Relaxed structures: LiNb3O8

In LiNb3O8, one Li atom in 4 was replaced by Pt or Pb. All runs used one cell of 48 atoms, in which the atoms and the lattice relaxed.

LiNb3O8 (Cmcm), relaxed in PBEsol:
{"group": "Cmcm", "cell": {"a": 3.804, "b": 20.64, "c": 8.805}, "sites": [["Li", "4c", 0, 0.0137, 0.25], ["Nb", "4c", 0, 0.2602, 0.25], ["Nb", "8f", 0, 0.1281, 0.5567], ["O", "4c", 0, 0.0795, 0.75], ["O", "4c", 0, 0.2119, 0.75], ["O", "8f", 0, 0.0649, 0.0745], ["O", "8f", 0, 0.2042, 0.0915], ["O", "8f", 0, 0.3465, 0.0913]]}

LiNb3O8 (Cmcm), relaxed in r2SCAN:
{"group": "Cmcm", "cell": {"a": 3.804, "b": 20.676, "c": 8.832}, "sites": [["Li", "4c", 0, 0.0139, 0.25], ["Nb", "4c", 0, 0.2596, 0.25], ["Nb", "8f", 0, 0.1274, 0.5562], ["O", "4c", 0, 0.0791, 0.75], ["O", "4c", 0, 0.212, 0.75], ["O", "8f", 0, 0.0646, 0.0746], ["O", "8f", 0, 0.204, 0.0919], ["O", "8f", 0, 0.3469, 0.0909]]}

LiNb3O8 (Cmcm), relaxed in HSE06:
{"group": "Cmcm", "cell": {"a": 3.795, "b": 20.617, "c": 8.802}, "sites": [["Li", "4c", 0, 0.0141, 0.25], ["Nb", "4c", 0, 0.2595, 0.25], ["Nb", "8f", 0, 0.1277, 0.5566], ["O", "4c", 0, 0.0795, 0.75], ["O", "4c", 0, 0.2122, 0.75], ["O", "8f", 0, 0.0652, 0.0738], ["O", "8f", 0, 0.2039, 0.0928], ["O", "8f", 0, 0.3467, 0.0907]]}

Pt substituting for Li in LiNb3O8 (Cmcm), 1 in 4, relaxed in PBEsol:
48
Lattice="-7.6521 -0.0014 0.0003 -0.0005 -0.3487 8.6828 -1.9111 10.3528 -0.4171" pbc="T T T"
Nb -3.822 2.531 0.17
Nb -7.648 2.552 0.187
O -5.719 3.072 0.493
O -1.926 3.062 0.475
O -5.713 6.012 0.521
O -1.929 6.081 0.546
O -1.915 9.015 0.59
O -5.734 8.911 0.715
O -7.638 1.585 1.88
O -3.832 1.564 1.87
O -3.822 4.237 1.901
O -7.648 4.314 1.895
Nb -5.743 4.807 1.867
Nb -1.904 4.841 1.855
Li -5.741 10.08 2.136
Li -1.905 10.07 2.135
O -5.74 3.095 3.252
O -1.904 3.054 3.257
O -1.923 5.934 3.314
O -5.724 6.072 3.251
Nb -7.65 2.578 3.597
Nb -3.816 2.664 3.553
O -1.905 8.836 3.608
O -5.742 9.04 3.822
O -7.638 1.175 4.641
O -3.829 1.329 4.746
Nb -5.736 7.386 4.675
Nb -1.91 7.429 4.651
O -7.639 4.093 4.903
O -3.833 4.147 4.868
O -7.634 6.968 4.98
O -3.838 6.984 4.987
Pt -3.83 -0.19 5.934
Li -7.634 -0.078 6.102
O -1.91 5.688 6.337
O -5.737 5.76 6.298
Nb -7.654 5.153 6.386
Nb -3.818 5.163 6.391
O -1.904 8.405 6.377
O -5.742 8.435 6.487
O -3.829 0.932 7.562
O -3.839 3.831 7.626
O -7.64 0.948 7.675
O -7.633 3.879 7.668
O -7.647 6.878 7.774
O -3.826 6.877 7.754
Nb -5.739 7.372 8.127
Nb -1.91 7.427 8.052

Pt substituting for Li in LiNb3O8 (Cmcm), 1 in 4, relaxed in r2SCAN:
48
Lattice="-7.6484 -0.0003 0.0005 -0.0006 -0.3136 8.716 -1.9116 10.3975 -0.375" pbc="T T T"
Nb -3.821 2.53 0.203
Nb -7.647 2.551 0.223
O -5.717 3.084 0.522
O -1.928 3.074 0.503
O -5.711 6.028 0.52
O -1.929 6.116 0.565
O -1.912 9.06 0.584
O -5.731 8.946 0.74
O -7.636 1.597 1.93
O -3.831 1.578 1.917
O -7.645 4.341 1.919
O -3.821 4.273 1.93
Nb -5.742 4.849 1.885
Nb -1.903 4.889 1.884
Li -1.904 10.105 2.128
Li -5.741 10.111 2.179
O -5.741 3.133 3.294
O -1.902 3.089 3.301
O -1.92 5.989 3.334
O -5.724 6.135 3.252
Nb -3.816 2.698 3.598
O -1.903 8.892 3.615
Nb -7.647 2.599 3.652
O -5.742 9.106 3.909
O -7.633 1.22 4.72
Nb -5.734 7.424 4.699
Nb -1.909 7.499 4.67
O -3.832 1.388 4.806
O -7.638 4.135 4.947
O -3.831 4.202 4.904
O -7.635 7.016 5.006
O -3.833 7.036 5.012
Pt -3.832 -0.151 5.983
Li -7.626 -0.032 6.178
O -5.735 5.81 6.332
Nb -7.653 5.187 6.433
Nb -3.815 5.198 6.436
O -1.91 5.74 6.384
O -1.902 8.474 6.405
O -5.742 8.482 6.526
O -3.83 0.957 7.645
O -7.631 3.914 7.712
O -3.838 3.869 7.668
O -7.638 0.971 7.76
O -7.643 6.937 7.82
O -3.824 6.939 7.799
Nb -1.908 7.502 8.088
Nb -5.735 7.449 8.179

Pt substituting for Li in LiNb3O8 (Cmcm), 1 in 4, relaxed in HSE06:
48
Lattice="-7.6276 -0.0001 0.0002 -0.0002 -0.3022 8.6956 -1.9067 10.3644 -0.3619" pbc="T T T"
Nb -3.812 2.532 0.204
Nb -7.625 2.561 0.236
O -5.698 3.082 0.531
O -1.925 3.073 0.512
O -5.697 6.009 0.539
O -1.921 6.096 0.58
O -1.911 9.014 0.572
O -5.715 8.906 0.729
O -7.617 1.6 1.935
O -3.819 1.587 1.917
O -7.623 4.332 1.92
O -3.811 4.275 1.939
Nb -5.726 4.847 1.903
Nb -1.898 4.881 1.893
Li -1.901 10.061 2.108
Li -5.723 10.072 2.166
O -5.724 3.133 3.298
O -1.897 3.088 3.305
O -1.91 5.98 3.326
O -5.713 6.125 3.253
Nb -7.627 2.591 3.646
Nb -3.805 2.69 3.589
O -1.898 8.857 3.608
O -5.725 9.076 3.923
O -7.613 1.227 4.712
Nb -5.718 7.409 4.704
Nb -1.904 7.483 4.666
O -3.821 1.395 4.788
O -3.817 4.185 4.906
O -7.619 4.117 4.951
O -7.613 6.995 4.996
O -3.824 7.012 4.997
Pt -3.82 -0.14 5.972
Li -7.609 -0.008 6.191
O -5.719 5.793 6.323
Nb -7.632 5.173 6.416
Nb -3.804 5.182 6.418
O -1.905 5.726 6.377
O -1.898 8.447 6.389
O -5.723 8.45 6.511
O -3.819 0.98 7.638
O -7.61 3.918 7.696
O -3.827 3.872 7.653
O -7.616 1.002 7.76
O -7.621 6.922 7.804
O -3.815 6.917 7.783
Nb -1.905 7.473 8.068
Nb -5.72 7.421 8.163

Pb substituting for Li in LiNb3O8 (Cmcm), 1 in 4, relaxed in PBEsol (doubtful):
48
Lattice="-7.6284 -0.2947 0 0 0 8.7966 -1.506 10.1762 0" pbc="T T T"
Nb -7.293 2.318 0.487
Nb -3.46 2.493 0.508
O -5.684 8.734 0.632
O -1.818 8.877 0.655
O -5.4 2.877 0.809
O -1.585 3.037 0.811
O -5.509 5.822 0.813
O -1.703 5.991 0.805
O -7.267 1.326 2.199
O -3.445 1.473 2.199
O -7.356 4.034 2.199
O -3.536 4.167 2.199
Nb -5.473 4.645 2.199
Nb -1.649 4.837 2.199
Li -5.37 9.745 2.199
Li -1.54 9.9 2.199
O -5.4 2.877 3.589
O -1.585 3.037 3.587
O -5.509 5.822 3.585
O -1.703 5.991 3.594
O -1.818 8.877 3.743
O -5.684 8.734 3.766
Nb -7.293 2.318 3.911
Nb -3.46 2.493 3.89
Nb -5.578 7.369 4.86
Nb -1.765 7.566 4.893
O -7.259 1.008 5.097
O -3.43 1.162 5.07
O -7.349 3.883 5.2
O -3.541 4.035 5.199
O -7.465 6.824 5.207
O -3.651 6.977 5.206
Pb -4.941 0.33 6.597
Li -0.443 0.348 6.597
Nb -7.401 5.053 6.597
Nb -3.581 5.208 6.597
O -5.511 5.674 6.597
O -1.698 5.83 6.597
O -5.61 8.364 6.597
O -1.792 8.577 6.597
O -7.349 3.883 7.995
O -3.541 4.035 7.996
O -7.465 6.824 7.988
O -3.651 6.977 7.989
O -7.259 1.008 8.098
O -3.43 1.162 8.125
Nb -5.578 7.369 8.335
Nb -1.765 7.566 8.302

Pb substituting for Li in LiNb3O8 (Cmcm), 1 in 4, relaxed in r2SCAN:
48
Lattice="-7.6077 -0.5877 0 0 0 8.8696 -1.0988 9.8602 0" pbc="T T T"
Nb -6.986 1.892 0.499
Nb -3.134 2.204 0.517
O -5.567 8.393 0.622
O -1.758 8.671 0.657
O -5.105 2.497 0.803
O -1.304 2.868 0.83
O -5.332 5.484 0.83
O -1.535 5.803 0.816
O -6.95 0.904 2.217
O -3.093 1.194 2.217
O -7.099 3.621 2.217
O -3.299 3.907 2.217
Nb -5.245 4.318 2.217
Nb -1.439 4.664 2.217
Li -5.048 9.287 2.217
Li -1.289 9.596 2.217
O -5.105 2.497 3.631
O -1.304 2.868 3.605
O -5.332 5.484 3.605
O -1.535 5.803 3.618
O -5.567 8.393 3.812
O -1.758 8.671 3.778
Nb -6.986 1.892 3.936
Nb -3.134 2.204 3.917
Nb -5.461 7.029 4.903
Nb -1.663 7.375 4.935
O -6.977 0.599 5.142
O -2.98 0.89 5.096
O -7.32 6.397 5.247
O -7.082 3.452 5.251
O -3.306 3.737 5.255
O -3.522 6.691 5.251
Pb -4.713 0.417 6.652
Li -0.438 0.418 6.652
Nb -7.189 4.613 6.652
Nb -3.381 4.908 6.652
O -5.328 5.326 6.652
O -1.524 5.607 6.652
O -5.533 8.027 6.652
O -1.716 8.353 6.652
O -3.306 3.737 8.049
O -7.082 3.452 8.053
O -7.32 6.397 8.058
O -3.522 6.691 8.054
O -6.977 0.599 8.162
O -2.98 0.89 8.209
Nb -5.461 7.029 8.402
Nb -1.663 7.375 8.369

Pb substituting for Li in LiNb3O8 (Cmcm), 1 in 4, relaxed in HSE06:
48
Lattice="-7.6159 -0.237 0 0 0 8.8019 -1.5824 10.225 0" pbc="T T T"
Nb -7.342 2.39 0.49
Nb -3.512 2.539 0.513
O -5.686 8.782 0.625
O -1.83 8.901 0.648
O -5.445 2.942 0.803
O -1.64 3.079 0.807
O -5.535 5.889 0.824
O -1.734 6.033 0.817
O -7.324 1.403 2.2
O -3.502 1.523 2.2
O -7.39 4.118 2.2
O -3.577 4.218 2.2
Nb -5.508 4.723 2.2
Nb -1.688 4.889 2.2
Li -5.423 9.809 2.2
Li -1.611 9.939 2.2
O -5.445 2.942 3.598
O -1.64 3.079 3.594
O -5.535 5.889 3.577
O -1.734 6.033 3.584
O -5.686 8.782 3.776
O -1.83 8.901 3.753
Nb -7.342 2.39 3.911
Nb -3.512 2.539 3.888
Nb -5.591 7.431 4.863
Nb -1.786 7.604 4.896
O -7.325 1.094 5.082
O -3.48 1.218 5.057
O -7.384 3.952 5.215
O -3.582 4.073 5.214
O -7.48 6.901 5.206
O -3.671 7.019 5.203
Pb -4.918 0.323 6.601
Li -0.425 0.34 6.601
Nb -7.428 5.111 6.601
Nb -3.613 5.236 6.601
O -5.537 5.73 6.601
O -1.73 5.858 6.601
O -5.614 8.425 6.601
O -1.81 8.61 6.601
O -7.384 3.952 7.988
O -3.582 4.073 7.989
O -7.48 6.901 7.997
O -3.671 7.019 8
O -7.325 1.094 8.121
O -3.48 1.218 8.145
Nb -5.591 7.431 8.34
Nb -1.786 7.604 8.307
